Relaxed structures from a DFT study of Pd on Mo's site in free-standing monolayer 2H-MoTe2

They can include metastable forms and reference structures, such as a clean host or a free molecule. Learned potentials proposed many of the starting structures, and made any amorphous part.

A slab (Mo35PdTe72, charge -2, net moment 4 μB), relaxed in HSE06:
108
Lattice="21.0747 0 0 -10.5374 18.2512 0 0 0 20" pbc="T T F"
Te 3.521 2.033 8.045
Te -0.051 2.263 7.989
Te -1.782 5.213 8.007
Te 1.763 5.191 8.031
Te -6.914 14.101 8.007
Te -8.603 17.075 7.989
Te -5.161 17.183 8.032
Te 7.053 2.021 8.09
Te 10.56 2.026 8.128
Te 5.277 5.098 8.09
Te 8.797 5.079 8.121
Te -3.525 8.138 8.132
Te 7.035 8.132 8.128
Te 14.047 8.11 8.136
Te 0 8.169 8.112
Te 3.522 8.154 8.103
Te -5.252 11.129 8.132
Te -1.745 11.16 8.112
Te 1.755 11.172 8.126
Te -3.463 14.167 8.112
Te 0.015 14.185 8.126
Te -1.715 17.225 8.103
Te 14.069 2 8.166
Te 12.31 5.064 8.153
Te 15.817 5.054 8.155
Te 10.54 8.129 8.153
Te 5.258 11.164 8.152
Te 8.766 11.184 8.166
Te 12.285 11.171 8.155
Te 3.498 14.187 8.176
Te 6.962 14.201 8.161
Te 1.76 17.223 8.152
Te 5.242 17.18 8.161
Te 17.582 1.928 8.252
Te 10.461 14.263 8.252
Te 8.936 17.327 8.541
Pd 0.626 0.361 9.606
Mo 5.274 3.045 9.837
Mo 1.756 3.177 9.783
Mo -6.908 18.183 9.783
Mo 10.529 -0.001 9.917
Mo 8.788 3.041 9.895
Mo 12.299 3.027 9.933
Mo -1.783 3.313 9.859
Mo -3.486 6.116 9.914
Mo -0.013 6.127 9.868
Mo 3.504 6.121 9.871
Mo 7.028 6.091 9.895
Mo 10.541 6.086 9.922
Mo 14.065 6.097 9.931
Mo 1.765 9.148 9.903
Mo 5.263 9.119 9.917
Mo 8.771 9.137 9.933
Mo 12.313 9.132 9.931
Mo 15.8 9.122 9.925
Mo -1.759 9.156 9.91
Mo -3.488 12.15 9.91
Mo 3.483 12.149 9.942
Mo -6.983 12.175 9.914
Mo -0.009 12.162 9.92
Mo -8.56 15.05 9.859
Mo -5.237 15.177 9.868
Mo -1.732 15.207 9.903
Mo 1.726 15.193 9.942
Mo -3.485 18.225 9.871
Mo 15.791 3.048 9.953
Mo 6.98 12.162 9.959
Mo 10.535 12.151 9.953
Mo 5.212 15.177 10.005
Mo 3.485 18.215 9.959
Mo 8.569 15.112 10.071
Mo 6.835 18.116 10.071
Te -0.042 2.022 11.478
Te -8.808 17.204 11.478
Te 3.471 2.004 11.55
Te 7 2.021 11.645
Te 5.251 5.051 11.645
Te 10.524 2.029 11.702
Te 14.052 2.018 11.731
Te 17.637 2.037 11.674
Te 1.748 5.09 11.65
Te 8.772 5.064 11.687
Te 12.3 5.069 11.705
Te 15.831 5.083 11.712
Te -3.508 8.131 11.703
Te 0.007 8.129 11.674
Te 3.506 8.104 11.691
Te 7.019 8.099 11.702
Te 10.54 8.118 11.706
Te 14.054 8.114 11.724
Te -5.249 11.148 11.703
Te 1.733 11.14 11.717
Te 5.237 11.12 11.727
Te -1.754 11.155 11.714
Te 8.773 11.161 11.731
Te 12.317 11.168 11.712
Te -3.494 14.193 11.674
Te -0.023 14.182 11.717
Te 10.582 14.255 11.674
Te -5.255 17.221 11.65
Te -1.766 17.235 11.691
Te 1.712 17.227 11.727
Te -1.731 5.169 11.752
Te -6.926 14.168 11.752
Te 3.444 14.156 11.75
Te 6.903 14.109 11.861
Te 5.133 17.175 11.861
Te 8.524 17.089 12.011

A slab (Mo35PdTe72, charge -2, net moment 2 μB), relaxed in HSE06:
108
Lattice="21.0747 0 0 -10.5374 18.2512 0 0 0 20" pbc="T T F"
Te -1.751 5.16 8.141
Te 1.746 5.157 8.144
Te -6.913 14.148 8.125
Te 6.911 14.15 8.118
Te -5.174 17.177 8.147
Te 5.176 17.175 8.138
Te 3.507 2.02 8.248
Te 7.027 2.011 8.224
Te 10.536 2.03 8.209
Te 14.045 2.011 8.225
Te 5.254 5.077 8.228
Te 8.776 5.07 8.221
Te 12.297 5.07 8.22
Te 15.818 5.08 8.228
Te -3.515 8.133 8.207
Te -0.001 8.139 8.228
Te 3.513 8.13 8.208
Te 7.024 8.115 8.206
Te 10.536 8.127 8.226
Te 14.048 8.117 8.207
Te -5.249 11.139 8.216
Te 5.249 11.138 8.216
Te -1.745 11.154 8.199
Te 1.745 11.153 8.199
Te 8.767 11.176 8.223
Te 12.304 11.176 8.222
Te -3.469 14.173 8.22
Te 0.001 14.178 8.201
Te 3.471 14.173 8.222
Te -1.73 17.225 8.208
Te 1.731 17.227 8.209
Te 17.564 2.018 8.251
Te 10.535 14.252 8.283
Te -8.699 17.207 8.336
Te 8.709 17.21 8.349
Te -0.007 2.058 8.363
Mo 10.537 0.003 10
Mo 5.286 3.047 10
Mo 8.787 3.034 10
Mo 12.284 3.034 10
Mo 15.784 3.049 10
Mo -1.821 3.269 10
Mo 1.817 3.263 10
Mo -3.478 6.125 10
Mo -0.004 6.102 10
Mo 3.477 6.121 10
Mo 7.021 6.101 10
Mo 10.536 6.087 10
Mo 14.051 6.102 10
Mo 5.269 9.117 10
Mo 8.76 9.138 10
Mo 12.31 9.14 10
Mo 15.804 9.118 10
Mo -1.769 9.153 10
Mo 1.767 9.152 10
Mo -3.483 12.145 10
Mo 3.484 12.143 10
Mo -6.979 12.18 10
Mo 0.001 12.16 10
Mo 6.977 12.186 10
Mo 10.536 12.155 10
Mo -8.548 15.05 10
Mo 8.535 15.038 10
Mo -5.224 15.182 10
Mo -1.72 15.2 10
Mo 1.72 15.201 10
Mo 5.229 15.185 10
Mo -6.783 18.187 10
Mo -3.481 18.205 10
Mo 3.486 18.202 10
Mo 6.768 18.182 10
Pd 10.552 18.192 10
Te -0.007 2.059 11.637
Te 17.564 2.018 11.749
Te 10.535 14.253 11.718
Te -8.699 17.207 11.665
Te 8.708 17.21 11.652
Te 3.507 2.02 11.752
Te 7.027 2.011 11.776
Te 10.536 2.03 11.791
Te 14.045 2.011 11.775
Te 5.254 5.078 11.772
Te 8.776 5.07 11.779
Te 12.297 5.07 11.779
Te 15.818 5.08 11.771
Te -3.515 8.133 11.792
Te -0.001 8.139 11.771
Te 3.513 8.13 11.791
Te 7.024 8.115 11.794
Te 10.536 8.127 11.774
Te 14.048 8.117 11.793
Te -5.249 11.139 11.784
Te 5.249 11.138 11.784
Te -1.745 11.154 11.8
Te 1.745 11.153 11.8
Te 8.767 11.176 11.777
Te 12.305 11.176 11.779
Te -3.469 14.173 11.779
Te 0.001 14.178 11.799
Te 3.471 14.173 11.777
Te -1.729 17.225 11.792
Te 1.731 17.227 11.791
Te -1.751 5.16 11.858
Te 1.746 5.157 11.856
Te -6.913 14.147 11.875
Te 6.911 14.15 11.882
Te -5.174 17.177 11.853
Te 5.175 17.175 11.861

A slab (Mo35PdTe72, charge -2), relaxed in HSE06:
108
Lattice="21.0747 0 0 -10.5374 18.2512 0 0 0 20" pbc="T T F"
Te -0.052 2.268 8.004
Te -1.782 5.191 8.038
Te 1.766 5.188 8.04
Te -6.938 14.114 8.04
Te -8.606 17.077 8.004
Te -5.165 17.186 8.041
Te 3.516 2.031 8.062
Te 7.048 2.018 8.102
Te 10.556 2.024 8.137
Te 5.273 5.095 8.103
Te 8.793 5.075 8.132
Te -3.523 8.139 8.135
Te 7.031 8.129 8.135
Te 14.048 8.11 8.144
Te -0.001 8.162 8.128
Te 3.522 8.153 8.116
Te -5.251 11.132 8.137
Te -1.746 11.161 8.124
Te 1.756 11.174 8.134
Te -3.473 14.17 8.126
Te 0.015 14.187 8.136
Te -1.717 17.225 8.116
Te 14.059 2.003 8.17
Te 17.553 1.954 8.214
Te 12.305 5.064 8.154
Te 15.815 5.061 8.162
Te 10.539 8.124 8.156
Te 5.257 11.165 8.153
Te 8.764 11.173 8.17
Te 12.289 11.165 8.16
Te 3.508 14.194 8.18
Te 6.986 14.205 8.174
Te 10.468 14.224 8.217
Te 1.76 17.223 8.151
Te 5.258 17.199 8.174
Te 8.979 17.354 8.539
Pd 0.639 0.375 9.62
Mo 1.752 3.183 9.8
Mo -6.909 18.179 9.8
Mo 5.271 3.042 9.85
Mo 8.784 3.036 9.905
Mo 12.293 3.033 9.937
Mo -1.822 3.265 9.874
Mo -3.488 6.125 9.922
Mo -0.002 6.113 9.88
Mo 3.501 6.119 9.884
Mo 7.023 6.09 9.905
Mo 10.541 6.084 9.928
Mo 14.056 6.095 9.935
Mo 1.765 9.15 9.914
Mo 5.265 9.124 9.925
Mo 8.771 9.129 9.938
Mo 12.308 9.128 9.936
Mo 15.804 9.124 9.932
Mo -1.764 9.154 9.919
Mo -6.982 12.167 9.923
Mo -3.492 12.151 9.919
Mo -0.006 12.165 9.928
Mo 3.49 12.154 9.946
Mo -8.625 15.045 9.876
Mo -5.246 15.192 9.881
Mo -1.736 15.207 9.914
Mo 1.732 15.2 9.946
Mo -3.489 18.224 9.884
Mo -0.002 18.247 9.925
Mo 15.792 3.046 9.953
Mo 10.534 12.15 9.954
Mo 6.98 12.16 9.959
Mo 5.235 15.19 9.999
Mo 3.483 18.214 9.958
Mo 8.641 15.124 10.056
Mo 6.879 18.176 10.056
Te -0.042 2.023 11.494
Te -8.812 17.209 11.494
Te 3.468 2.004 11.564
Te 6.999 2.02 11.658
Te 10.524 2.027 11.709
Te 14.047 2.017 11.729
Te 17.599 2.054 11.71
Te 1.75 5.09 11.671
Te 5.25 5.051 11.657
Te 8.771 5.062 11.694
Te 12.297 5.068 11.714
Te 15.825 5.085 11.712
Te -1.736 5.154 11.745
Te -3.509 8.132 11.716
Te 0.005 8.124 11.681
Te 3.508 8.109 11.7
Te 7.018 8.099 11.711
Te 10.539 8.115 11.712
Te 14.053 8.113 11.726
Te -5.249 11.147 11.715
Te 1.738 11.146 11.724
Te 5.241 11.129 11.735
Te -1.754 11.156 11.721
Te 8.769 11.155 11.731
Te 12.316 11.162 11.715
Te -6.945 14.172 11.744
Te -3.501 14.195 11.683
Te -0.018 14.186 11.723
Te 3.465 14.169 11.747
Te 10.576 14.214 11.708
Te -5.258 17.222 11.67
Te -1.762 17.235 11.699
Te 1.721 17.227 11.736
Te 6.94 14.133 11.836
Te 5.173 17.195 11.835
Te 8.556 17.11 11.996

A slab (Mo35PdTe72, charge +2, net moment 2 μB), relaxed in HSE06:
108
Lattice="21.0747 0 0 -10.5374 18.2512 0 0 0 20" pbc="T T F"
Te 3.57 2.047 8.19
Te 7.051 2.035 8.216
Te 10.538 2.04 8.201
Te 14.024 2.035 8.217
Te 17.504 2.047 8.191
Te -1.756 5.074 8.159
Te 1.756 5.074 8.159
Te 5.279 5.093 8.215
Te 8.787 5.085 8.209
Te 12.288 5.085 8.21
Te 15.796 5.093 8.216
Te -3.518 8.107 8.21
Te 0 8.084 8.236
Te 3.519 8.108 8.21
Te 7.034 8.124 8.201
Te 10.538 8.127 8.212
Te 14.041 8.124 8.201
Te -5.265 11.146 8.211
Te -1.752 11.142 8.205
Te 1.753 11.142 8.205
Te 5.266 11.147 8.212
Te 8.781 11.168 8.213
Te 12.294 11.168 8.213
Te -6.986 14.183 8.185
Te -3.498 14.187 8.221
Te 0.001 14.183 8.206
Te 3.499 14.187 8.223
Te 6.986 14.183 8.186
Te 10.537 14.221 8.218
Te -5.194 17.216 8.16
Te -1.736 17.237 8.208
Te 1.737 17.237 8.209
Te 5.195 17.216 8.162
Te -8.658 17.242 8.269
Te 8.658 17.241 8.271
Te 0 1.937 8.388
Mo 3.702 0.04 9.999
Mo 10.538 0.017 10
Mo 17.373 0.04 10.001
Mo 1.868 3.126 10
Mo 5.293 3.061 9.999
Mo 8.797 3.053 10
Mo 12.278 3.053 10.001
Mo 15.782 3.061 10.001
Mo 19.207 3.126 10.001
Mo 0 6.004 10
Mo -3.487 6.075 10
Mo 3.488 6.075 10
Mo 7.034 6.107 10
Mo 10.538 6.1 10
Mo 14.041 6.107 10
Mo -1.77 9.12 10
Mo 1.771 9.12 10
Mo 5.28 9.118 10
Mo 8.778 9.142 10
Mo 12.297 9.142 10
Mo 15.795 9.118 10
Mo -7.017 12.184 10
Mo -3.505 12.151 10
Mo 0 12.155 10
Mo 3.506 12.151 10.001
Mo 7.017 12.184 10.001
Mo 10.538 12.189 10
Mo -8.711 15.181 10
Mo -5.268 15.225 10
Mo -1.74 15.211 10
Mo 1.74 15.211 10.001
Mo 5.269 15.225 10.001
Mo 8.712 15.18 10.001
Pd 10.538 17.959 10
Mo -3.498 18.238 10
Mo 3.498 18.238 10.001
Te 0 1.937 11.613
Te -8.658 17.242 11.73
Te 8.659 17.242 11.731
Te 3.571 2.046 11.809
Te 7.051 2.035 11.783
Te 10.537 2.04 11.8
Te 14.024 2.035 11.785
Te 17.504 2.047 11.811
Te -1.756 5.074 11.841
Te 1.757 5.074 11.841
Te 5.279 5.093 11.784
Te 8.787 5.085 11.79
Te 12.288 5.085 11.791
Te 15.796 5.093 11.785
Te -3.518 8.108 11.79
Te 0 8.084 11.764
Te 3.519 8.107 11.79
Te 7.034 8.124 11.799
Te 10.538 8.127 11.789
Te 14.041 8.124 11.799
Te -5.265 11.147 11.788
Te -1.752 11.142 11.795
Te 1.752 11.141 11.796
Te 5.266 11.146 11.789
Te 8.782 11.167 11.788
Te 12.294 11.168 11.787
Te -6.986 14.183 11.814
Te -3.498 14.187 11.778
Te 0 14.183 11.795
Te 3.499 14.187 11.779
Te 6.987 14.183 11.816
Te 10.538 14.221 11.782
Te -5.195 17.216 11.839
Te -1.737 17.237 11.792
Te 1.737 17.237 11.793
Te 5.195 17.216 11.841

A slab (Mo35PdTe72, charge +2, net moment 2 μB), relaxed in HSE06:
108
Lattice="21.0747 0 0 -10.5374 18.2512 0 0 0 20" pbc="T T F"
Te 3.57 2.047 8.191
Te 7.051 2.035 8.217
Te 10.537 2.041 8.2
Te 14.025 2.035 8.218
Te 17.504 2.045 8.191
Te -1.757 5.076 8.158
Te 1.755 5.075 8.159
Te 5.278 5.093 8.215
Te 8.786 5.085 8.21
Te 12.288 5.085 8.21
Te 15.796 5.094 8.214
Te -3.519 8.108 8.211
Te 0 8.085 8.236
Te 3.518 8.108 8.211
Te 7.034 8.123 8.202
Te 10.537 8.127 8.211
Te 14.041 8.124 8.202
Te -5.265 11.147 8.211
Te -1.752 11.142 8.205
Te 1.752 11.143 8.205
Te 5.265 11.146 8.211
Te 8.781 11.166 8.213
Te 12.294 11.167 8.213
Te -6.986 14.182 8.185
Te -3.498 14.187 8.223
Te 0 14.184 8.205
Te 3.498 14.187 8.222
Te 6.985 14.182 8.185
Te 10.537 14.22 8.218
Te -5.196 17.215 8.16
Te -1.737 17.238 8.208
Te 1.736 17.238 8.208
Te 5.195 17.215 8.16
Te -8.659 17.24 8.271
Te 8.656 17.24 8.269
Te -0.001 1.937 8.39
Mo 3.702 0.039 10
Mo 10.537 0.019 10
Mo 17.372 0.038 10
Mo 1.868 3.128 10
Mo 5.292 3.061 10
Mo 8.798 3.052 10
Mo 12.277 3.052 10
Mo 15.783 3.064 10
Mo 19.207 3.131 10
Mo 0 6.005 10
Mo -3.488 6.074 10
Mo 3.487 6.075 10
Mo 7.032 6.106 10
Mo 10.537 6.1 10
Mo 14.043 6.107 10
Mo -1.769 9.121 10
Mo 1.77 9.121 10
Mo 5.28 9.119 10
Mo 8.778 9.14 10
Mo 12.296 9.141 10
Mo 15.794 9.12 10
Mo -7.016 12.184 10
Mo -3.506 12.151 10
Mo 0 12.157 10
Mo 3.506 12.151 10
Mo 7.016 12.183 10
Mo 10.537 12.188 10
Mo -8.712 15.179 10
Mo -5.269 15.226 10
Mo -1.739 15.211 10
Mo 1.739 15.211 10
Mo 5.269 15.225 10
Mo 8.71 15.179 10
Pd 10.535 17.955 10
Mo -3.5 18.237 10
Mo 3.499 18.236 10
Te -0.001 1.937 11.61
Te -8.659 17.24 11.729
Te 8.656 17.24 11.73
Te 3.57 2.047 11.809
Te 7.05 2.035 11.783
Te 10.537 2.041 11.801
Te 14.025 2.035 11.783
Te 17.505 2.045 11.808
Te -1.757 5.076 11.842
Te 1.755 5.075 11.841
Te 5.278 5.093 11.785
Te 8.786 5.085 11.79
Te 12.288 5.085 11.79
Te 15.796 5.094 11.786
Te -3.519 8.108 11.789
Te 0 8.085 11.764
Te 3.518 8.108 11.79
Te 7.034 8.123 11.799
Te 10.537 8.127 11.79
Te 14.041 8.124 11.799
Te -5.265 11.147 11.79
Te -1.752 11.142 11.795
Te 1.752 11.142 11.795
Te 5.265 11.146 11.789
Te 8.781 11.167 11.787
Te 12.294 11.167 11.787
Te -6.986 14.182 11.815
Te -3.499 14.187 11.778
Te 0 14.184 11.795
Te 3.498 14.187 11.778
Te 6.986 14.182 11.815
Te 10.537 14.22 11.782
Te -5.196 17.215 11.84
Te -1.737 17.238 11.792
Te 1.736 17.238 11.792
Te 5.195 17.215 11.84

A slab (Mo35PdTe72, charge +1, net moment 3 μB), relaxed in HSE06:
108
Lattice="21.0747 0 0 -10.5374 18.2512 0 0 0 20" pbc="T T F"
Te -1.752 5.153 8.121
Te 5.191 17.188 8.122
Te 3.528 2.027 8.212
Te 7.034 2.03 8.218
Te 10.536 2.031 8.201
Te 14.042 2.016 8.214
Te 1.751 5.11 8.174
Te 5.269 5.078 8.215
Te 8.784 5.071 8.211
Te 12.299 5.066 8.221
Te 15.813 5.079 8.215
Te -3.521 8.124 8.217
Te 0.003 8.125 8.226
Te 3.518 8.117 8.211
Te 7.03 8.108 8.207
Te 10.538 8.109 8.212
Te 14.045 8.11 8.201
Te -5.265 11.145 8.209
Te 5.264 11.143 8.211
Te 8.773 11.149 8.215
Te 12.295 11.145 8.218
Te -1.754 11.155 8.204
Te 1.751 11.154 8.205
Te -6.978 14.164 8.183
Te -3.497 14.185 8.218
Te -0.003 14.188 8.204
Te 3.497 14.181 8.224
Te 6.981 14.177 8.176
Te 10.543 14.186 8.215
Te -8.676 17.181 8.239
Te -5.216 17.21 8.18
Te -1.747 17.235 8.208
Te 1.738 17.236 8.218
Te -0.035 2.036 8.35
Te 17.563 2.023 8.265
Te 8.742 17.255 8.34
Mo 10.525 0.014 10
Mo 5.274 3.05 10
Mo 8.792 3.042 10
Mo 12.285 3.024 10
Mo 1.816 3.148 10
Mo 15.771 3.059 10
Mo -1.8 3.274 10
Mo -3.479 6.088 10
Mo -0.013 6.071 10
Mo 3.498 6.089 10
Mo 7.026 6.087 10
Mo 10.536 6.084 10
Mo 14.061 6.099 10
Mo -1.764 9.142 10
Mo 1.769 9.137 10
Mo 5.278 9.118 10
Mo 8.778 9.123 10
Mo 12.299 9.117 10
Mo 15.787 9.126 10
Mo 3.505 12.147 10
Mo -7.012 12.169 10
Mo -3.508 12.154 10
Mo -0.004 12.167 10
Mo 7.01 12.174 10
Mo 10.533 12.16 10
Mo -8.714 15.124 10
Mo 8.711 15.106 10
Mo -5.263 15.207 10
Mo -1.744 15.209 10
Mo 1.735 15.203 10
Mo 5.262 15.222 10
Pd -10.395 18.146 9.999
Mo -6.909 18.239 10
Mo -3.507 18.236 10
Mo 3.521 18.22 10
Mo 6.799 18.166 10
Te -0.035 2.036 11.65
Te 17.563 2.023 11.735
Te 8.742 17.255 11.66
Te 3.528 2.027 11.788
Te 7.033 2.03 11.782
Te 10.536 2.031 11.799
Te 14.042 2.016 11.786
Te 1.751 5.109 11.826
Te 5.269 5.078 11.785
Te 8.784 5.071 11.789
Te 12.299 5.066 11.78
Te 15.813 5.079 11.785
Te -3.521 8.124 11.783
Te 0.003 8.124 11.774
Te 3.518 8.117 11.79
Te 7.03 8.108 11.794
Te 10.538 8.109 11.789
Te 14.045 8.11 11.8
Te -5.265 11.145 11.792
Te 5.264 11.143 11.789
Te 8.773 11.15 11.785
Te 12.295 11.145 11.783
Te -1.754 11.155 11.797
Te 1.751 11.153 11.796
Te -6.978 14.164 11.817
Te -3.497 14.185 11.782
Te -0.003 14.188 11.797
Te 3.497 14.181 11.776
Te 6.981 14.177 11.825
Te 10.543 14.186 11.786
Te -8.676 17.181 11.761
Te -5.216 17.21 11.82
Te -1.748 17.235 11.792
Te 1.738 17.236 11.782
Te -1.752 5.153 11.879
Te 5.191 17.188 11.879

A slab (Mo35PdTe72, charge +1, net moment 1 μB), relaxed in HSE06:
108
Lattice="21.0747 0 0 -10.5374 18.2512 0 0 0 20" pbc="T T F"
Te -1.746 5.113 8.137
Te 5.172 17.194 8.13
Te 3.558 2.042 8.2
Te 7.047 2.033 8.219
Te 10.538 2.036 8.202
Te 14.031 2.02 8.216
Te 17.526 2.039 8.234
Te 1.754 5.082 8.163
Te 5.279 5.09 8.216
Te 8.791 5.081 8.212
Te 12.3 5.076 8.217
Te 15.812 5.086 8.222
Te -3.517 8.118 8.212
Te 0.003 8.1 8.235
Te 3.52 8.109 8.214
Te 7.037 8.12 8.204
Te 10.543 8.122 8.213
Te 14.047 8.121 8.202
Te -5.263 11.148 8.21
Te -1.753 11.148 8.205
Te 1.749 11.145 8.204
Te 5.265 11.145 8.212
Te 8.782 11.165 8.216
Te 12.296 11.164 8.215
Te -6.984 14.178 8.189
Te -3.498 14.186 8.221
Te -0.005 14.182 8.204
Te 3.491 14.179 8.224
Te 6.983 14.183 8.19
Te 10.537 14.218 8.22
Te -5.195 17.213 8.165
Te -1.741 17.234 8.207
Te 1.728 17.232 8.212
Te -8.649 17.226 8.257
Te 8.662 17.252 8.289
Te -0.019 1.927 8.406
Mo 3.694 0.026 10
Mo 10.526 0.013 10
Mo 8.797 3.049 10
Mo 12.281 3.037 10
Mo 1.853 3.135 10
Mo 5.29 3.06 10
Mo 15.766 3.057 10
Mo -1.83 3.212 10
Mo 0.007 6.031 10
Mo -3.469 6.093 10
Mo 3.493 6.075 10
Mo 7.035 6.102 10
Mo 10.542 6.095 10
Mo 14.054 6.109 10
Mo -1.768 9.132 10
Mo 1.77 9.129 10
Mo 5.283 9.118 10
Mo 8.783 9.136 10
Mo 12.301 9.137 10
Mo 15.796 9.126 10
Mo 3.501 12.145 10
Mo -7.012 12.178 10
Mo -3.506 12.154 10
Mo -0.003 12.159 10
Mo 7.014 12.179 10
Mo 10.54 12.184 10
Mo -8.71 15.173 10
Mo -5.263 15.221 10
Mo -1.743 15.209 10
Mo 1.73 15.203 10
Mo 5.255 15.218 10
Mo 8.711 15.171 10
Pd 10.578 17.93 10
Mo -3.498 18.234 10
Mo 3.494 18.219 10
Mo 6.774 18.215 10
Te -0.019 1.927 11.594
Te -8.649 17.226 11.743
Te 8.662 17.252 11.711
Te 3.558 2.042 11.801
Te 7.047 2.033 11.781
Te 10.538 2.036 11.799
Te 14.031 2.02 11.784
Te 17.526 2.038 11.766
Te 1.754 5.082 11.838
Te 5.279 5.09 11.785
Te 8.791 5.081 11.789
Te 12.3 5.076 11.783
Te 15.812 5.086 11.778
Te -3.517 8.118 11.789
Te 0.003 8.101 11.766
Te 3.52 8.109 11.787
Te 7.037 8.12 11.796
Te 10.543 8.122 11.787
Te 14.047 8.121 11.798
Te -5.264 11.148 11.79
Te -1.753 11.148 11.796
Te 1.75 11.145 11.796
Te 5.265 11.145 11.788
Te 8.782 11.165 11.784
Te 12.296 11.164 11.785
Te -6.984 14.178 11.812
Te -3.498 14.186 11.78
Te -0.005 14.182 11.796
Te 3.491 14.179 11.776
Te 6.983 14.183 11.81
Te 10.536 14.218 11.78
Te -5.195 17.213 11.836
Te -1.741 17.234 11.793
Te 1.728 17.232 11.788
Te -1.747 5.112 11.864
Te 5.172 17.194 11.87

A slab (Mo35PdTe72, charge +1, net moment 1 μB), relaxed in HSE06:
108
Lattice="21.0747 0 0 -10.5374 18.2512 0 0 0 20" pbc="T T F"
Te 1.747 5.114 8.14
Te -5.175 17.198 8.135
Te 3.553 2.041 8.23
Te 7.045 2.023 8.216
Te 10.537 2.037 8.202
Te 14.028 2.035 8.219
Te 17.517 2.041 8.2
Te -1.756 5.085 8.163
Te 5.264 5.089 8.221
Te 8.775 5.078 8.216
Te 12.284 5.082 8.212
Te 15.796 5.09 8.215
Te -3.521 8.111 8.213
Te -0.004 8.103 8.234
Te 3.516 8.12 8.211
Te 7.028 8.122 8.202
Te 10.532 8.124 8.213
Te 14.038 8.122 8.204
Te -5.266 11.147 8.213
Te -1.751 11.147 8.204
Te 1.752 11.15 8.204
Te 5.263 11.149 8.21
Te 8.778 11.165 8.214
Te 12.292 11.167 8.216
Te -6.985 14.185 8.188
Te -3.493 14.182 8.223
Te 0.003 14.184 8.204
Te 3.496 14.187 8.22
Te 6.982 14.179 8.188
Te 10.537 14.221 8.222
Te -1.729 17.234 8.211
Te 1.74 17.236 8.207
Te 5.193 17.213 8.165
Te 8.643 17.223 8.251
Te -8.667 17.255 8.291
Te 0.017 1.927 8.403
Mo 10.547 0.015 10
Mo 17.381 0.023 10
Mo 8.795 3.04 10
Mo 5.31 3.06 10
Mo 12.278 3.05 10
Mo 15.785 3.061 10
Mo 19.224 3.134 10
Mo 1.834 3.205 10
Mo -0.008 6.035 10
Mo -3.495 6.077 10
Mo 3.471 6.096 10
Mo 7.022 6.11 10
Mo 10.533 6.096 10
Mo 14.04 6.103 10
Mo -1.771 9.131 10
Mo 1.768 9.134 10
Mo 5.278 9.127 10
Mo 8.773 9.139 10
Mo 12.292 9.138 10
Mo 15.791 9.12 10
Mo -3.502 12.148 10
Mo -7.015 12.182 10
Mo 0.001 12.161 10
Mo 3.505 12.156 10
Mo 7.012 12.18 10
Mo 10.534 12.185 10
Mo -8.71 15.175 10
Mo -5.258 15.218 10
Mo -1.732 15.206 10
Mo 1.742 15.21 10
Mo 5.26 15.221 10
Mo 8.706 15.176 10
Pd 10.487 17.932 10
Mo -6.783 18.222 10
Mo -3.493 18.222 10
Mo 3.498 18.236 10
Te 0.017 1.927 11.597
Te 8.643 17.223 11.749
Te -8.667 17.255 11.709
Te 3.553 2.041 11.77
Te 7.045 2.023 11.784
Te 10.537 2.037 11.798
Te 14.028 2.035 11.782
Te 17.517 2.041 11.8
Te -1.756 5.085 11.837
Te 5.264 5.089 11.779
Te 8.775 5.078 11.784
Te 12.284 5.082 11.788
Te 15.796 5.09 11.785
Te -3.521 8.111 11.786
Te -0.004 8.103 11.766
Te 3.516 8.12 11.789
Te 7.028 8.122 11.798
Te 10.532 8.124 11.787
Te 14.038 8.122 11.795
Te -5.266 11.147 11.787
Te -1.751 11.147 11.796
Te 1.752 11.15 11.795
Te 5.263 11.149 11.79
Te 8.778 11.166 11.786
Te 12.292 11.167 11.784
Te -6.985 14.185 11.812
Te -3.493 14.182 11.777
Te 0.003 14.184 11.795
Te 3.496 14.187 11.78
Te 6.982 14.179 11.812
Te 10.537 14.221 11.778
Te -1.729 17.234 11.789
Te 1.74 17.236 11.793
Te 5.193 17.213 11.835
Te 1.747 5.114 11.86
Te -5.175 17.198 11.865
